Relaxed structures from a DFT study of one N2 molecule in organosilicate glass (SiCOH) with two methyl groups to three Si (modelled as Si27C18O45H54)

They can include metastable forms, forms that only their symmetry keeps from distorting, and reference structures, such as a clean host or a free molecule. Many lattices were held, and may come from another functional. Learned potentials proposed many of the starting structures, and made any amorphous part.

A cell of the film (18 C, 54 H, 45 O and 27 Si atoms), relaxed in r2SCAN+rVV10:
144
Lattice="12.0142 -0.9735 0.2358 -0.9962 12.2226 0.3549 0.2379 0.334 12.0871" pbc="T T T"
H 6.121 2.798 0.313
O 0.552 6.113 0.343
H 3.59 1.64 0.566
Si 2.04 5.522 0.578
H 7.796 2.501 0.806
O 4.127 8.767 0.951
Si 11.225 5.44 1.447
H 9.971 9.725 1.385
H 9.262 11.327 1.629
O 7.965 6.02 1.813
H -0.442 8.749 1.972
C 9.768 10.501 2.131
O 10.783 4.085 2.234
O 2.319 5.387 2.159
H 11.415 1.027 2.418
O 5.783 7.345 2.425
C -0.551 7.765 2.437
Si 4.643 8.491 2.444
H 10.724 10.879 2.502
H 9.693 1.365 2.58
Si 7.289 7.008 2.885
H 1.586 9.786 2.944
O 8.133 8.371 3.031
C 10.655 1.421 3.099
H 0.329 7.58 3.063
O 5.224 9.872 3.052
H 10.6 6.828 3.346
H 3.371 2.753 3.357
H 7.38 3.68 3.386
O 3.435 7.981 3.386
H 0.728 11.251 3.45
Si 8.754 9.798 3.497
Si 11.035 3.162 3.555
H 7.652 1.957 3.719
Si 2.087 4.84 3.672
C 1.515 10.545 3.728
H 2.465 11.091 3.742
O 0.568 4.291 3.799
H 5.769 0.322 3.888
O 7.52 10.774 3.945
H 10.606 0.768 3.977
H 4.359 4.098 3.954
H 1.084 2.017 4.106
C 3.387 3.599 4.051
C 7.403 2.921 4.175
O 7.266 6.207 4.281
Si 5.988 10.422 4.385
H 0.619 0.36 4.524
H 6.396 2.839 4.597
C 6.083 -0.346 4.695
O 2.244 6.088 4.714
H 2.267 0.917 4.846
C 1.218 1.222 4.838
O 10.087 3.664 4.775
O 9.68 9.547 4.809
Si 3.092 7.444 4.877
H 3.3 3.221 5.073
H 6.691 0.23 5.397
O -0.297 9.066 5.397
Si 1.173 9.761 5.362
Si 8.64 3.367 5.467
O 6.056 9.22 5.492
H 4.188 11.54 5.582
O 9.335 7.059 5.691
O 4.442 7.167 5.733
O 2.247 8.573 5.654
Si 7.943 6.245 5.753
Si 10.161 8.434 5.878
O 8.197 4.738 6.246
Si 0.634 1.702 6.513
Si 5.633 8 6.462
H 7.776 11.259 6.525
O 8.739 2.187 6.568
O 1.284 10.846 6.555
O 11.045 0.952 6.695
O 6.892 7.008 6.719
H 4.908 4.894 6.761
O 1.347 3.065 7.065
H 5.759 3.397 7.166
H 1.21 6.189 7.297
Si 9.561 1.022 7.355
O 9.956 9.037 7.358
H 4.027 3.55 7.499
C 4.979 4.09 7.499
O 0.971 0.492 7.553
C 7.727 11.619 7.557
H 2.862 5.758 7.739
O 5.184 8.526 7.921
H 6.678 11.651 7.869
Si 0.879 11.37 8.048
H 3.998 0.267 8.058
C 1.822 5.719 8.073
H 8.248 10.88 8.172
H 11.112 6.346 8.263
Si 1.223 4.01 8.393
O -0.026 10.241 8.799
O 9.667 1.411 8.931
Si 10.493 8.64 8.856
H 1.73 6.321 8.985
H 9.51 6.399 8.999
C 2.432 11.727 8.957
O 11.68 3.121 9.073
C 10.523 6.815 9.06
H 3.062 10.837 9.055
Si 5.432 4.694 9.187
O 5.358 6.311 9.333
Si 5.557 7.903 9.385
O 6.931 4.158 9.504
O 2.062 3.27 9.585
O 7.082 8.287 9.75
Si 10.438 2.478 9.892
O 9.485 9.378 9.897
H 10.953 6.501 10.017
H 2.22 12.121 9.953
O 9.42 3.688 10.245
O 4.459 4.087 10.341
O 4.562 8.591 10.456
H 1.485 9.086 10.608
H 7.148 11.303 10.569
Si 8.124 9.066 10.728
Si 3.068 3.434 10.847
Si 7.938 4.062 10.769
H 4.076 1.199 11.086
H 11.632 0.767 11.19
C 11.007 1.635 11.427
O 7.988 5.56 11.4
C 7.406 10.622 11.386
C 2.02 9.377 11.517
H 2.207 10.453 11.473
H 7.292 1.839 11.625
C 3.381 1.813 11.665
Si 3.592 8.461 11.749
H 2.453 1.248 11.805
H 10.149 1.29 12.012
C 7.353 2.853 12.035
O 2.39 4.42 11.952
O 3.35 6.875 12.021
O 8.529 8.071 11.957
H 6.501 10.422 11.97
H 8.127 11.136 12.029
H 11.588 2.323 12.052
O 10.342 6.174 12.431
Si 8.771 6.539 12.394
H 1.359 9.19 12.369

A cell of the film with one added N2 (18 C, 54 H, 2 N, 45 O and 27 Si atoms), relaxed in r2SCAN+rVV10:
146
Lattice="12.579 0.0609 0.2249 0.062 11.8359 0.0011 0.2299 -0.0009 12.4264" pbc="T T T"
O 0.987 9.783 0.088
Si 2.498 9.238 0.32
O 8.218 11.181 0.3
O 11.948 0.147 0.415
H 2.979 4.25 0.385
H 7.348 8.199 0.358
C 6.497 8.884 0.443
Si 4.376 11.747 0.494
H 9.081 5.968 0.685
O 3.433 10.476 0.793
Si 2.199 2.004 1.003
O 3.644 1.269 1.062
H 5.741 8.412 1.08
C 10.887 9.433 1.075
Si 12.335 10.549 1.097
H 11.61 3.035 1.222
C 2.397 3.813 1.201
H 1.419 4.306 1.235
H 6.026 6.135 1.154
Si 7.036 10.484 1.179
O 5.793 11.54 1.238
H 5.554 4.437 1.35
H 10.709 6.254 1.32
H 2.049 7.015 1.291
H 9.989 9.945 1.423
H 9.943 4.674 1.531
C 9.758 5.752 1.519
C 2.513 7.947 1.633
H 4.401 5.725 1.721
H 11.066 8.562 1.713
C 5.453 5.441 1.778
H 3.528 7.72 1.971
H 2.912 4.02 2.143
O 1.229 1.445 2.168
O 0.225 10.835 2.408
H 9.003 1.918 2.506
H 1.957 8.301 2.508
O 7.611 10.267 2.683
O 8.532 7.812 3.044
Si 0.432 0.425 3.122
Si 9.017 6.265 3.12
O 7.731 5.31 3.446
Si 6.1 5.429 3.496
C 8.835 1.741 3.576
H 8.434 0.729 3.676
O 11.614 1.192 3.742
Si 8.222 9.238 3.781
H 10.524 10.111 3.802
H 8.076 2.455 3.911
H 2.861 5.386 3.865
N 4.165 9.777 4.014
N 4.259 10.884 3.977
H 1.107 5.373 4.154
O 5.494 4.163 4.312
O 10.092 6.092 4.343
O 5.713 6.788 4.321
O 1.336 0.148 4.435
Si 10.41 1.982 4.483
O 10.802 3.57 4.546
C 9.753 9.896 4.548
C 2.088 5.414 4.638
O 7.077 8.974 4.922
H 2.177 6.38 5.146
H 9.575 10.803 5.131
H 5.05 1.296 5.184
O 1.976 2.592 5.18
H 10.15 9.132 5.226
Si 10.359 4.886 5.392
Si 6.412 7.627 5.523
H 6.726 1.666 5.62
Si 1.603 1.109 5.706
C 5.679 1.838 5.894
Si 5.337 3.634 5.856
Si 2.303 4.051 5.853
O 10.33 1.462 6.034
O 9.02 4.553 6.247
O 7.587 6.742 6.207
O 3.838 4.01 6.403
O 11.562 5.31 6.399
H 7.385 11.065 6.448
O 2.797 0.531 6.62
O 0.269 1.116 6.601
O 5.312 7.97 6.643
O 6.408 4.435 6.791
H 5.523 1.409 6.887
H 12.62 7.934 6.913
H 11.611 9.385 6.877
Si 7.763 5.307 6.969
O 1.261 4.236 7.104
O 4.099 10.182 7.234
Si 11.366 1.592 7.275
H 8.768 10.359 7.299
H 8.425 0.267 7.371
C 7.991 11.129 7.357
C 12.045 8.625 7.537
Si 12.257 4.523 7.663
Si 2.937 11.189 7.725
O 11.447 3.111 7.821
O 1.533 10.409 7.781
Si 4.868 8.91 7.871
H 11.221 8.066 7.991
O 10.851 0.574 8.413
Si 0.498 9.429 8.56
O 6.141 9.444 8.717
H 4.171 2.879 8.838
C 8.089 5.579 8.757
O 3.889 8.073 8.832
Si 6.939 10.87 8.83
H 8.883 6.319 8.896
O 5.817 0.27 8.955
O 3.282 11.783 9.188
H 8.39 4.652 9.257
C 12.092 5.423 9.252
H 7.19 5.96 9.253
H 12.6 6.389 9.254
H 2.495 5.456 9.474
H 11.039 5.575 9.507
O 1.337 8.395 9.495
O 12.115 10.404 9.729
Si 11.427 11.857 9.849
Si 4.52 0.681 9.852
C 4.29 2.503 9.861
H 12.54 4.808 10.039
Si 2.786 7.844 10.001
H 7.944 2.074 10.129
O 7.797 10.8 10.208
H 5.14 3.023 10.314
O 12.424 1.112 10.428
H 3.382 2.764 10.414
C 2.704 6.045 10.373
H 3.67 5.712 10.771
O 10.171 11.73 10.839
H 1.934 5.82 11.118
C 7.926 1.684 11.153
Si 8.602 11.781 11.225
O 4.77 0.059 11.329
O 3.26 8.676 11.317
H 6.899 1.746 11.524
H 8.541 2.339 11.779
H 6.299 9.022 11.871
Si 12.682 1.44 12.002
O 1.703 1.628 12.005
H 12.028 3.83 12.074
H 10.653 2.758 12.364
H 10.928 9.085 12.48
C 11.719 2.903 12.566

A cell of the film with one added N2 (18 C, 54 H, 2 N, 45 O and 27 Si atoms), relaxed in r2SCAN+rVV10:
146
Lattice="12.579 0.0609 0.2249 0.062 11.8359 0.0011 0.2299 -0.0009 12.4264" pbc="T T T"
C 6.637 8.909 0.199
H 10.331 2.13 0.335
C 11.342 2.55 0.337
O 8.074 11.375 0.27
Si 2.565 9.18 0.432
O 0.944 9.28 0.428
Si 4.296 11.804 0.424
H 2.891 4.375 0.532
O 3.147 10.689 0.591
H 9.089 5.827 0.738
H 5.932 8.286 0.755
O 3.666 1.375 0.993
Si 2.197 2.075 0.997
C 10.749 9.565 0.989
Si 12.376 10.391 1.117
Si 6.974 10.486 1.088
H 6.085 6.116 1.17
O 5.621 11.386 1.244
C 2.356 3.866 1.339
H 5.597 4.422 1.343
H 9.943 10.253 1.253
H 11.612 2.768 1.375
H 1.37 4.33 1.447
H 10.694 6.217 1.383
H 10.001 4.61 1.647
C 9.764 5.677 1.587
H 10.686 8.683 1.63
H 4.437 5.716 1.672
C 5.483 5.425 1.769
H 2.642 7.164 1.838
C 3.091 8.162 1.871
H 4.175 8.051 1.954
O 1.243 1.379 2.103
H 2.908 4.016 2.271
O 0.125 10.838 2.418
H 8.996 1.964 2.505
O 7.551 10.204 2.581
H 2.745 8.65 2.789
O 8.494 7.77 3.022
Si 0.417 0.423 3.098
Si 8.989 6.228 3.158
N 12.489 7.649 3.346
O 7.7 5.281 3.504
Si 6.069 5.405 3.509
H 8.466 0.701 3.617
C 8.836 1.729 3.564
O 11.636 1.255 3.73
Si 8.155 9.212 3.716
H 10.439 10.133 3.734
H 8.055 2.402 3.931
H 2.908 5.425 3.961
N 0.153 8.176 4.033
H 1.143 5.322 4.146
O 5.436 4.134 4.298
O 5.655 6.756 4.342
O 1.328 0.14 4.407
O 10.043 6.1 4.404
Si 10.401 1.984 4.486
C 9.669 9.914 4.48
O 10.746 3.579 4.584
C 2.09 5.399 4.686
O 7.01 8.954 4.863
H 9.467 10.829 5.042
H 5.032 1.268 5.143
O 1.928 2.577 5.192
H 2.1 6.356 5.22
H 10.081 9.178 5.18
Si 10.336 4.894 5.444
Si 6.37 7.619 5.519
H 6.711 1.632 5.575
Si 1.574 1.081 5.698
Si 5.317 3.598 5.843
C 5.667 1.802 5.857
Si 2.288 4.019 5.882
O 10.32 1.427 6.024
O 7.554 6.742 6.198
O 9.02 4.577 6.341
O 3.824 3.95 6.422
O 11.572 5.305 6.417
H 7.362 11.022 6.389
O 2.776 0.513 6.607
O 0.243 1.057 6.6
O 5.297 7.972 6.668
H 5.515 1.359 6.844
O 6.394 4.41 6.757
H 11.615 9.308 6.943
Si 7.718 5.318 6.987
O 1.255 4.213 7.14
H 12.612 7.857 7.064
O 4.093 10.182 7.247
H 8.766 10.359 7.241
H 8.409 0.265 7.258
Si 11.346 1.56 7.273
C 7.983 11.123 7.284
C 12.046 8.588 7.648
Si 12.247 4.499 7.681
Si 2.932 11.193 7.733
O 11.437 3.085 7.798
O 1.531 10.412 7.822
Si 4.872 8.924 7.897
H 11.221 8.064 8.141
O 10.817 0.569 8.433
Si 0.506 9.444 8.628
O 6.161 9.473 8.714
H 4.142 2.908 8.77
C 7.946 5.619 8.786
Si 6.96 10.902 8.782
O 5.836 0.301 8.897
O 3.912 8.116 8.903
H 8.752 6.338 8.962
H 7.03 6.038 9.217
O 3.302 11.816 9.181
H 8.184 4.694 9.322
C 12.05 5.374 9.28
H 12.57 6.334 9.315
H 2.464 5.481 9.397
H 10.99 5.541 9.496
O 1.363 8.449 9.588
Si 4.551 0.73 9.805
C 4.314 2.549 9.791
O 12.115 10.438 9.771
Si 11.362 0.055 9.875
H 8.013 2.102 9.922
H 12.458 4.741 10.076
Si 2.8 7.836 10.057
O 7.851 10.873 10.142
H 5.182 3.081 10.193
C 2.691 6.02 10.323
O 12.42 1.175 10.406
H 3.432 2.814 10.383
H 3.654 5.649 10.693
O 10.192 11.782 10.911
C 7.981 1.799 10.975
H 1.924 5.769 11.063
Si 8.531 0.049 11.177
O 4.842 0.138 11.289
H 6.957 1.931 11.336
O 3.278 8.568 11.431
H 8.625 2.48 11.541
H 6.451 9.089 11.629
Si 12.752 1.358 11.994
O 1.708 1.822 11.967
H 11.545 3.494 12.21
H 10.82 9.25 12.377
H 7.797 8.339 12.505
O 12.658 11.715 12.623

A cell of the film with one added N2 (18 C, 54 H, 2 N, 45 O and 27 Si atoms), relaxed in r2SCAN+rVV10:
146
Lattice="12.579 0.0609 0.2249 0.062 11.8359 0.0011 0.2299 -0.0009 12.4264" pbc="T T T"
O 0.975 9.775 0.105
Si 2.485 9.225 0.335
O 8.207 11.156 0.307
O 11.925 0.129 0.448
H 2.944 4.224 0.387
H 7.33 8.179 0.365
C 6.482 8.866 0.454
Si 4.372 11.735 0.509
H 9.037 5.931 0.688
O 3.428 10.462 0.791
Si 2.184 1.974 1.02
O 3.635 1.251 1.086
H 5.726 8.395 1.093
C 10.879 9.403 1.094
Si 12.32 10.528 1.121
H 11.572 3.01 1.17
C 2.366 3.786 1.205
H 1.384 4.27 1.237
H 5.986 6.122 1.168
Si 7.026 10.464 1.19
H 10.668 6.211 1.315
H 2.035 7.012 1.332
O 5.786 11.522 1.256
H 5.516 4.424 1.364
H 9.977 9.908 1.44
H 9.895 4.636 1.535
C 9.715 5.715 1.52
H 4.363 5.712 1.735
C 2.502 7.947 1.661
H 11.062 8.531 1.73
C 5.415 5.428 1.792
H 3.517 7.723 2
H 2.879 4.002 2.145
O 1.218 1.417 2.189
O 0.21 10.81 2.434
H 8.989 1.862 2.515
H 1.948 8.313 2.534
O 7.607 10.249 2.692
O 8.506 7.788 3.044
Si 0.414 0.403 3.144
Si 8.984 6.239 3.121
O 7.694 5.292 3.456
Si 6.064 5.417 3.51
C 8.816 1.707 3.587
H 8.411 0.697 3.703
O 11.596 1.171 3.757
Si 8.209 9.213 3.787
H 10.525 10.051 3.823
H 8.056 2.428 3.906
H 2.832 5.365 3.87
N 4.17 9.802 4.017
N 4.244 10.911 3.973
H 1.081 5.38 4.179
O 5.457 4.153 4.328
O 10.061 6.069 4.342
O 5.682 6.779 4.334
O 1.313 0.13 4.462
Si 10.388 1.959 4.495
O 10.771 3.55 4.553
C 9.743 9.855 4.562
C 2.068 5.405 4.652
O 7.061 8.958 4.926
H 9.572 10.771 5.134
H 5.011 1.284 5.206
O 1.95 2.583 5.19
H 2.18 6.371 5.158
H 10.121 9.092 5.252
Si 10.328 4.867 5.395
Si 6.386 7.618 5.532
H 6.694 1.656 5.615
Si 1.581 1.102 5.725
C 5.652 1.827 5.906
Si 5.307 3.622 5.872
Si 2.276 4.04 5.866
O 10.31 1.448 6.049
O 7.557 6.729 6.219
O 8.989 4.538 6.252
O 3.809 3.996 6.423
O 11.531 5.293 6.4
H 7.362 11.047 6.45
O 2.776 0.534 6.643
O 0.248 1.114 6.622
O 5.29 7.976 6.651
O 6.379 4.422 6.805
H 11.713 9.338 6.784
H 5.512 1.398 6.901
H 12.73 7.898 6.891
Si 7.736 5.293 6.978
O 1.23 4.227 7.113
Si 11.342 1.584 7.292
O 4.071 10.181 7.257
H 8.749 10.347 7.299
H 8.407 0.256 7.362
C 7.973 11.118 7.356
C 12.111 8.587 7.475
Si 12.226 4.516 7.67
O 11.417 3.104 7.839
O 1.511 10.431 7.827
Si 2.92 11.198 7.754
H 11.267 8.021 7.879
Si 4.848 8.909 7.885
O 10.828 0.565 8.43
Si 0.485 9.403 8.552
O 6.122 9.445 8.729
C 8.067 5.565 8.766
O 3.876 8.064 8.847
Si 6.93 10.866 8.837
H 4.175 2.891 8.869
H 8.856 6.311 8.903
O 5.817 0.274 8.97
H 12.572 6.392 9.248
O 3.282 11.797 9.21
H 8.375 4.641 9.264
C 12.061 5.428 9.251
H 7.167 5.942 9.265
H 2.472 5.443 9.463
H 11.008 5.586 9.503
O 1.322 8.383 9.502
O 12.039 10.334 9.696
Si 11.409 11.811 9.849
Si 4.524 0.688 9.872
C 4.297 2.51 9.889
H 12.505 4.817 10.043
Si 2.769 7.826 10.01
H 7.957 2.076 10.163
O 7.797 10.791 10.209
H 5.148 3.028 10.343
O 12.451 1.017 10.432
H 3.39 2.767 10.446
C 2.684 6.024 10.367
H 3.648 5.685 10.761
O 10.166 11.719 10.86
H 1.914 5.795 11.111
C 7.921 1.67 11.18
Si 8.595 11.766 11.238
O 4.777 0.06 11.347
O 3.238 8.647 11.334
H 6.888 1.728 11.535
H 8.526 2.313 11.827
H 6.28 9.007 11.883
Si 12.68 1.39 12
O 1.698 1.576 12.022
H 12.071 3.794 12.03
H 10.661 2.754 12.267
C 11.721 2.876 12.511
H 10.927 9.056 12.497

A cell of the film with one added N2 (18 C, 54 H, 2 N, 45 O and 27 Si atoms), relaxed in r2SCAN+rVV10:
146
Lattice="12.579 0.0609 0.2249 0.062 11.8359 0.0011 0.2299 -0.0009 12.4264" pbc="T T T"
O 1.001 9.782 0.123
O 8.239 11.181 0.334
H 2.928 4.227 0.354
H 7.342 8.198 0.405
Si 2.521 9.256 0.355
O 11.937 0.123 0.485
C 6.506 8.903 0.454
Si 4.411 11.783 0.515
H 8.979 5.95 0.662
O 3.455 10.514 0.765
Si 2.202 1.98 1.03
O 3.669 1.291 1.107
H 11.589 3.02 1.126
H 5.71 8.451 1.054
C 2.359 3.798 1.184
H 1.374 4.276 1.216
H 5.957 6.232 1.161
C 10.919 9.39 1.151
Si 7.051 10.49 1.211
Si 12.351 10.525 1.157
H 5.51 4.526 1.323
H 10.622 6.207 1.266
O 5.814 11.552 1.28
H 2.118 7.072 1.445
H 9.836 4.636 1.483
C 9.668 5.717 1.482
H 10.006 9.902 1.461
H 4.335 5.789 1.707
C 2.569 8.029 1.728
C 5.39 5.521 1.768
H 11.095 8.543 1.821
H 2.88 4.033 2.115
H 3.591 7.84 2.069
O 1.251 1.424 2.212
H 9.054 1.851 2.497
O 0.262 10.808 2.461
H 2.012 8.425 2.585
O 7.627 10.263 2.713
O 8.519 7.801 3.037
Si 8.965 6.242 3.096
Si 0.46 0.402 3.17
O 7.658 5.321 3.44
Si 6.029 5.469 3.488
C 8.864 1.712 3.568
H 8.448 0.708 3.692
O 11.637 1.155 3.791
H 2.778 5.379 3.827
Si 8.234 9.219 3.799
H 10.555 10.057 3.847
H 8.107 2.445 3.868
H 1.026 5.361 4.124
O 5.395 4.191 4.264
O 10.051 6.047 4.306
O 5.667 6.812 4.354
O 1.361 0.13 4.489
Si 10.423 1.958 4.5
O 10.823 3.546 4.552
C 2.009 5.414 4.603
C 9.767 9.858 4.578
O 7.1 8.952 4.949
H 4.902 1.293 5.083
H 2.094 6.387 5.098
H 9.588 10.773 5.15
O 1.909 2.6 5.183
H 10.139 9.097 5.274
H 6.598 1.645 5.45
Si 10.316 4.856 5.369
Si 6.4 7.627 5.555
Si 1.582 1.12 5.747
C 5.566 1.817 5.776
Si 5.249 3.621 5.793
Si 2.233 4.067 5.834
O 10.312 1.46 6.057
O 8.953 4.488 6.171
O 7.541 6.696 6.239
O 3.771 4.024 6.376
O 11.469 5.317 6.418
H 7.405 11.078 6.465
O 0.241 1.115 6.631
H 0.39 7.838 6.64
O 2.781 0.603 6.689
O 6.346 4.375 6.732
O 5.317 8.023 6.675
H 11.907 9.295 6.667
H 5.451 1.37 6.766
Si 7.71 5.225 6.931
O 1.199 4.27 7.087
Si 11.339 1.597 7.303
O 4.098 10.242 7.262
H 8.809 10.454 7.348
H 8.401 0.353 7.354
C 12.274 8.56 7.393
C 8.005 11.197 7.373
Si 12.199 4.543 7.669
H 11.423 7.96 7.722
O 11.413 3.119 7.845
Si 2.949 11.251 7.782
Si 4.879 8.975 7.896
O 1.546 10.478 7.863
O 10.825 0.592 8.453
Si 0.529 9.406 8.529
C 8.067 5.385 8.724
O 6.151 9.522 8.735
Si 6.949 10.95 8.845
H 4.175 2.954 8.884
H 8.999 5.934 8.873
O 3.909 8.137 8.866
O 5.835 0.359 8.958
H 8.175 4.399 9.188
H 7.268 5.927 9.24
H 12.546 6.423 9.246
O 3.317 11.838 9.243
C 12.071 5.44 9.262
H 2.515 5.484 9.421
O 1.352 8.411 9.519
H 11.029 5.553 9.577
O 12.011 10.298 9.627
N 9.451 8.489 9.679
Si 11.421 11.785 9.842
Si 4.553 0.754 9.886
C 4.304 2.573 9.904
H 12.582 4.841 10.023
Si 2.802 7.856 10.019
H 8.086 2.147 10.226
O 7.781 10.884 10.238
C 2.732 6.047 10.335
O 12.496 0.944 10.444
H 5.152 3.098 10.354
H 3.398 2.822 10.465
H 3.7 5.703 10.715
N 9.454 8 10.678
O 10.193 11.685 10.871
H 1.968 5.8 11.08
C 8.011 1.727 11.235
Si 8.63 11.805 11.271
O 4.839 0.138 11.359
O 3.263 8.643 11.366
H 6.967 1.799 11.556
H 8.605 2.35 11.912
H 6.355 9.054 11.864
Si 12.709 1.356 12.006
O 1.726 1.542 12.04
H 12.129 3.765 11.974
H 10.7 2.751 12.206
C 11.756 2.863 12.468
H 10.988 9.003 12.566

A cell of the film with one added N2 (18 C, 54 H, 2 N, 45 O and 27 Si atoms), relaxed in r2SCAN+rVV10:
146
Lattice="12.579 0.0609 0.2249 0.062 11.8359 0.0011 0.2299 -0.0009 12.4264" pbc="T T T"
C 6.743 8.912 0.177
O 8.015 11.486 0.241
H 10.324 2.242 0.308
C 11.355 2.609 0.343
O 12.363 11.762 0.326
Si 2.555 9.219 0.38
O 0.932 9.319 0.375
O 3.132 10.737 0.391
Si 4.326 11.816 0.392
H 2.849 4.365 0.579
H 9.044 5.875 0.678
H 6.069 8.266 0.747
O 3.687 1.356 1.022
Si 2.216 2.047 1.056
N 7.447 3.135 1.075
H 6.026 6.142 1.109
C 10.762 9.547 1.076
Si 6.998 10.502 1.069
Si 12.382 10.392 1.176
H 5.221 4.585 1.325
H 10.65 6.236 1.338
H 9.95 10.227 1.343
O 5.58 11.288 1.258
N 6.665 2.417 1.408
H 11.599 2.812 1.392
C 2.373 3.836 1.409
C 9.715 5.698 1.524
H 1.389 4.284 1.585
H 9.941 4.628 1.551
H 4.366 6.074 1.714
H 10.716 8.668 1.724
C 5.338 5.582 1.751
C 3.076 8.361 1.92
H 2.66 7.35 1.981
H 4.16 8.303 2.05
O 1.287 1.337 2.176
H 2.981 3.984 2.305
O 0.203 10.779 2.483
H 9.032 1.478 2.59
O 7.616 10.237 2.552
H 2.676 8.928 2.769
O 8.483 7.773 3.01
Si 8.945 6.219 3.107
Si 0.462 0.374 3.164
O 7.626 5.303 3.424
Si 5.998 5.481 3.464
C 8.855 1.568 3.665
Si 8.185 9.228 3.693
H 10.498 10.088 3.743
O 11.668 1.19 3.784
H 8.143 2.384 3.824
H 2.744 5.432 3.893
H 8.386 0.637 3.991
H 0.987 5.362 4.163
O 5.349 4.215 4.251
O 10.009 6.027 4.338
O 5.642 6.83 4.319
O 1.354 0.114 4.493
Si 10.426 1.909 4.541
C 9.72 9.865 4.477
O 10.735 3.514 4.594
C 1.961 5.422 4.656
O 7.028 9.006 4.838
H 5.002 1.336 5.114
H 10.106 9.084 5.144
H 9.549 10.76 5.079
O 1.897 2.585 5.205
H 2.013 6.38 5.185
Si 10.278 4.843 5.409
H 6.673 1.753 5.525
Si 6.385 7.67 5.492
Si 1.591 1.094 5.758
C 5.628 1.892 5.819
Si 5.243 3.682 5.799
Si 2.209 4.055 5.861
O 10.36 1.385 6.089
O 7.573 6.774 6.145
O 8.929 4.531 6.258
O 3.753 4.031 6.385
O 11.468 5.278 6.428
H 7.386 11.039 6.371
O 2.811 0.568 6.672
O 0.276 1.073 6.682
O 6.309 4.505 6.716
O 5.326 8.01 6.656
H 5.502 1.45 6.809
Si 7.681 5.341 6.93
H 12.692 7.972 6.945
H 11.671 9.416 6.918
O 1.187 4.24 7.126
H 8.472 0.238 7.242
H 8.779 10.323 7.199
Si 11.368 1.546 7.346
O 4.118 10.208 7.259
C 8.02 11.11 7.261
C 12.109 8.653 7.573
Si 12.182 4.508 7.693
Si 2.98 11.227 7.778
O 11.41 3.076 7.861
Si 4.898 8.944 7.896
O 1.578 10.452 7.877
H 11.288 8.082 8.016
O 10.848 0.541 8.499
Si 0.55 9.44 8.619
H 4.127 2.916 8.724
C 7.953 5.625 8.725
O 6.188 9.484 8.713
Si 7.005 10.902 8.765
O 5.903 0.322 8.875
H 8.785 6.318 8.886
O 3.949 8.123 8.902
H 7.06 6.069 9.177
O 3.382 11.823 9.229
H 8.175 4.69 9.25
C 12.01 5.409 9.281
H 2.508 5.452 9.297
H 12.534 6.367 9.292
H 10.956 5.58 9.52
O 1.39 8.396 9.541
H 8.307 1.928 9.619
C 4.36 2.584 9.742
Si 4.638 0.772 9.799
O 12.159 10.39 9.802
Si 11.463 11.839 9.931
Si 2.823 7.789 10.029
H 5.229 3.153 10.09
H 12.435 4.785 10.075
O 7.895 10.846 10.124
C 2.732 5.966 10.238
H 3.501 2.838 10.373
O 12.449 1.126 10.47
H 3.697 5.592 10.598
C 8.164 1.795 10.699
H 7.132 2.059 10.935
H 1.968 5.687 10.971
O 10.237 11.687 10.967
Si 8.571 0.048 11.135
H 8.824 2.504 11.208
O 4.981 0.249 11.3
O 3.258 8.477 11.439
H 6.539 9.07 11.611
O 1.709 1.803 12.034
Si 12.747 1.366 12.057
H 11.625 3.556 12.222
H 7.923 8.38 12.477
H 10.83 9.224 12.467
